Relaxed structures from a DFT study of chain-C6 adsorbed on Ir(111)

They can include metastable forms and reference structures, such as a clean host or a free molecule. Learned potentials proposed many of the starting structures, and made any amorphous part.

A slab (C6Ir96), relaxed in rev-vdW-DF2 with the first 64 atoms held:
102
Lattice="10.9144 0 0 -5.4572 9.4522 0 0 0 27.5" pbc="T T F"
Ir 1.364 0.788 6
Ir 4.093 0.788 6
Ir 6.822 0.788 6
Ir 9.55 0.788 6
Ir 0 3.151 6
Ir 2.729 3.151 6
Ir 5.457 3.151 6
Ir 8.186 3.151 6
Ir -1.364 5.514 6
Ir 1.364 5.514 6
Ir 4.093 5.514 6
Ir 6.822 5.514 6
Ir -2.729 7.877 6
Ir 0 7.877 6
Ir 2.729 7.877 6
Ir 5.457 7.877 6
Ir 0 0 8.228
Ir 2.729 0 8.228
Ir 5.457 0 8.228
Ir 8.186 0 8.228
Ir -1.364 2.363 8.228
Ir 1.364 2.363 8.228
Ir 4.093 2.363 8.228
Ir 6.822 2.363 8.228
Ir -2.729 4.726 8.228
Ir 0 4.726 8.228
Ir 2.729 4.726 8.228
Ir 5.457 4.726 8.228
Ir -4.093 7.089 8.228
Ir -1.364 7.089 8.228
Ir 1.364 7.089 8.228
Ir 4.093 7.089 8.228
Ir 0 1.575 10.456
Ir 2.729 1.575 10.456
Ir 5.457 1.575 10.456
Ir 8.186 1.575 10.456
Ir -1.364 3.938 10.456
Ir 1.364 3.938 10.456
Ir 4.093 3.938 10.456
Ir 6.822 3.938 10.456
Ir -2.729 6.301 10.456
Ir 0 6.301 10.456
Ir 2.729 6.301 10.456
Ir 5.457 6.301 10.456
Ir -4.093 8.665 10.456
Ir -1.364 8.665 10.456
Ir 1.364 8.665 10.456
Ir 4.093 8.665 10.456
Ir 1.364 0.788 12.684
Ir 4.093 0.788 12.684
Ir 6.822 0.788 12.684
Ir 9.55 0.788 12.684
Ir 0 3.151 12.684
Ir 2.729 3.151 12.684
Ir 5.457 3.151 12.684
Ir 8.186 3.151 12.684
Ir -1.364 5.514 12.684
Ir 1.364 5.514 12.684
Ir 4.093 5.514 12.684
Ir 6.822 5.514 12.684
Ir -2.729 7.877 12.684
Ir 0 7.877 12.684
Ir 2.729 7.877 12.684
Ir 5.457 7.877 12.684
Ir 10.908 0.004 14.893
Ir 9.548 2.348 14.881
Ir 1.357 2.353 14.889
Ir 4.101 2.358 14.909
Ir 6.842 2.352 14.91
Ir -2.718 4.714 14.905
Ir 0.009 4.721 14.927
Ir 2.733 4.738 14.889
Ir 5.466 4.719 14.887
Ir -4.092 7.088 14.903
Ir -1.349 7.086 14.905
Ir 1.377 7.098 14.881
Ir 4.087 7.093 14.893
Ir -2.718 9.448 14.887
Ir 0.019 9.44 14.91
Ir 2.74 9.446 14.927
Ir 1.429 3.901 17.043
Ir 2.744 1.563 17.08
Ir 5.472 1.567 17.087
Ir 4.112 3.931 17.08
Ir -1.366 3.972 17.113
Ir 6.797 3.952 17.076
Ir -2.742 6.309 17.07
Ir -0.031 6.286 17.113
Ir 5.465 6.289 17.084
Ir 4.145 8.634 17.07
Ir -4.078 8.664 17.084
Ir -1.388 8.679 17.076
Ir 0.065 1.538 17.182
Ir 8.153 1.552 17.215
Ir 2.794 6.264 17.182
Ir 1.368 8.705 17.215
C 9.561 2.311 18.445
C 1.415 7.105 18.445
C -1.114 3.375 19.272
C 0.613 6.366 19.272
C -0.593 4.321 19.989
C 0.055 5.442 19.989

A slab (C6Ir96), relaxed in rev-vdW-DF2 with the first 64 atoms held:
102
Lattice="10.9144 0 0 -5.4572 9.4522 0 0 0 27.5" pbc="T T F"
Ir 1.364 0.788 6
Ir 4.093 0.788 6
Ir 6.822 0.788 6
Ir 9.55 0.788 6
Ir 0 3.151 6
Ir 2.729 3.151 6
Ir 5.457 3.151 6
Ir 8.186 3.151 6
Ir -1.364 5.514 6
Ir 1.364 5.514 6
Ir 4.093 5.514 6
Ir 6.822 5.514 6
Ir -2.729 7.877 6
Ir 0 7.877 6
Ir 2.729 7.877 6
Ir 5.457 7.877 6
Ir 0 0 8.228
Ir 2.729 0 8.228
Ir 5.457 0 8.228
Ir 8.186 0 8.228
Ir -1.364 2.363 8.228
Ir 1.364 2.363 8.228
Ir 4.093 2.363 8.228
Ir 6.822 2.363 8.228
Ir -2.729 4.726 8.228
Ir 0 4.726 8.228
Ir 2.729 4.726 8.228
Ir 5.457 4.726 8.228
Ir -4.093 7.089 8.228
Ir -1.364 7.089 8.228
Ir 1.364 7.089 8.228
Ir 4.093 7.089 8.228
Ir 0 1.575 10.456
Ir 2.729 1.575 10.456
Ir 5.457 1.575 10.456
Ir 8.186 1.575 10.456
Ir -1.364 3.938 10.456
Ir 1.364 3.938 10.456
Ir 4.093 3.938 10.456
Ir 6.822 3.938 10.456
Ir -2.729 6.301 10.456
Ir 0 6.301 10.456
Ir 2.729 6.301 10.456
Ir 5.457 6.301 10.456
Ir -4.093 8.665 10.456
Ir -1.364 8.665 10.456
Ir 1.364 8.665 10.456
Ir 4.093 8.665 10.456
Ir 1.364 0.788 12.684
Ir 4.093 0.788 12.684
Ir 6.822 0.788 12.684
Ir 9.55 0.788 12.684
Ir 0 3.151 12.684
Ir 2.729 3.151 12.684
Ir 5.457 3.151 12.684
Ir 8.186 3.151 12.684
Ir -1.364 5.514 12.684
Ir 1.364 5.514 12.684
Ir 4.093 5.514 12.684
Ir 6.822 5.514 12.684
Ir -2.729 7.877 12.684
Ir 0 7.877 12.684
Ir 2.729 7.877 12.684
Ir 5.457 7.877 12.684
Ir -1.351 2.366 14.906
Ir 1.36 2.365 14.901
Ir 4.101 2.366 14.885
Ir 6.83 2.363 14.9
Ir -2.717 4.723 14.898
Ir -0.001 4.721 14.881
Ir 2.731 4.732 14.918
Ir 5.459 4.735 14.91
Ir -1.363 7.076 14.904
Ir 1.375 7.075 14.92
Ir 4.103 7.093 14.875
Ir 6.817 7.083 14.897
Ir -2.729 9.449 14.895
Ir 0.008 9.449 14.887
Ir 2.736 9.443 14.908
Ir 5.458 9.44 14.9
Ir 0.013 1.533 17.078
Ir 2.749 1.565 17.083
Ir 5.465 1.567 17.077
Ir 8.197 1.576 17.083
Ir 1.422 3.881 17.139
Ir 4.113 3.89 17.072
Ir 6.84 3.924 17.086
Ir -2.749 6.312 17.081
Ir -0.015 6.344 17.132
Ir 2.734 6.292 17.107
Ir -4.043 8.678 17.074
Ir -1.349 8.665 17.079
Ir 1.338 8.684 17.075
Ir -1.4 3.903 17.192
Ir 5.523 6.269 17.187
Ir 4.1 8.714 17.183
C -0.015 4.692 18.412
C 4.178 7.122 18.427
C 3.416 6.679 19.463
C 0.493 4.981 19.642
C 1.419 5.52 20.315
C 2.553 6.176 20.251

A slab (C6Ir96), relaxed in rev-vdW-DF2 with the first 64 atoms held:
102
Lattice="10.9144 0 0 -5.4572 9.4522 0 0 0 27.5" pbc="T T F"
Ir 1.364 0.788 6
Ir 4.093 0.788 6
Ir 6.822 0.788 6
Ir 9.55 0.788 6
Ir 0 3.151 6
Ir 2.729 3.151 6
Ir 5.457 3.151 6
Ir 8.186 3.151 6
Ir -1.364 5.514 6
Ir 1.364 5.514 6
Ir 4.093 5.514 6
Ir 6.822 5.514 6
Ir -2.729 7.877 6
Ir 0 7.877 6
Ir 2.729 7.877 6
Ir 5.457 7.877 6
Ir 0 0 8.228
Ir 2.729 0 8.228
Ir 5.457 0 8.228
Ir 8.186 0 8.228
Ir -1.364 2.363 8.228
Ir 1.364 2.363 8.228
Ir 4.093 2.363 8.228
Ir 6.822 2.363 8.228
Ir -2.729 4.726 8.228
Ir 0 4.726 8.228
Ir 2.729 4.726 8.228
Ir 5.457 4.726 8.228
Ir -4.093 7.089 8.228
Ir -1.364 7.089 8.228
Ir 1.364 7.089 8.228
Ir 4.093 7.089 8.228
Ir 0 1.575 10.456
Ir 2.729 1.575 10.456
Ir 5.457 1.575 10.456
Ir 8.186 1.575 10.456
Ir -1.364 3.938 10.456
Ir 1.364 3.938 10.456
Ir 4.093 3.938 10.456
Ir 6.822 3.938 10.456
Ir -2.729 6.301 10.456
Ir 0 6.301 10.456
Ir 2.729 6.301 10.456
Ir 5.457 6.301 10.456
Ir -4.093 8.665 10.456
Ir -1.364 8.665 10.456
Ir 1.364 8.665 10.456
Ir 4.093 8.665 10.456
Ir 1.364 0.788 12.684
Ir 4.093 0.788 12.684
Ir 6.822 0.788 12.684
Ir 9.55 0.788 12.684
Ir 0 3.151 12.684
Ir 2.729 3.151 12.684
Ir 5.457 3.151 12.684
Ir 8.186 3.151 12.684
Ir -1.364 5.514 12.684
Ir 1.364 5.514 12.684
Ir 4.093 5.514 12.684
Ir 6.822 5.514 12.684
Ir -2.729 7.877 12.684
Ir 0 7.877 12.684
Ir 2.729 7.877 12.684
Ir 5.457 7.877 12.684
Ir -1.359 2.368 14.896
Ir 1.376 2.372 14.899
Ir 4.097 2.377 14.899
Ir 6.822 2.373 14.891
Ir 0.004 4.722 14.892
Ir 2.737 4.717 14.913
Ir 5.462 4.724 14.919
Ir 8.181 4.733 14.9
Ir -1.376 7.07 14.904
Ir 1.368 7.079 14.907
Ir 4.112 7.075 14.92
Ir 6.822 7.068 14.878
Ir -5.439 9.444 14.907
Ir -2.722 9.448 14.912
Ir -0.004 9.449 14.887
Ir 2.736 9.446 14.882
Ir 2.744 1.528 17.115
Ir 5.51 1.541 17.08
Ir -0.039 1.573 17.06
Ir 8.192 1.567 17.075
Ir -1.344 3.93 17.085
Ir 6.83 3.887 17.073
Ir 0.017 6.28 17.083
Ir 2.734 6.337 17.088
Ir -4.083 8.698 17.095
Ir -1.304 8.659 17.053
Ir 1.378 8.661 17.076
Ir 4.071 8.683 17.074
Ir 4.127 3.947 17.227
Ir 1.356 3.959 17.205
Ir -2.671 6.258 17.189
Ir 5.427 6.273 17.212
C 6.836 7.052 18.449
C 2.743 3.184 18.498
C 2.555 2.048 19.245
C -3.902 8.165 19.235
C -3.582 9.211 19.936
C 2.243 1.002 19.954
